Relaxed structures from a DFT study of the gas-phase protolysis SiH3N(CH3)2 + HI → SiH3I + HN(CH3)2

They can include metastable forms and fragments. Learned potentials proposed many of the starting structures.

An intermediate (2 C, 10 H, 1 I, 1 N and 1 Si atoms, singlet), relaxed in ωB97X-D3(BJ):
15
pbc="F F F"
C 1.058 -0.386 1.071
H 1.199 0.569 1.597
H 0.578 -1.114 1.739
H 2.031 -0.779 0.748
N 0.187 -0.186 -0.109
C 0.801 0.641 -1.171
H 1.779 0.221 -1.446
H 0.143 0.626 -2.051
H 0.927 1.674 -0.816
Si -1.495 0.427 0.366
H -1.08 1.754 0.916
H -2.039 -0.382 1.464
H -2.308 0.655 -0.835
I -1.719 -2.588 -0.961
H -0.063 -1.132 -0.512
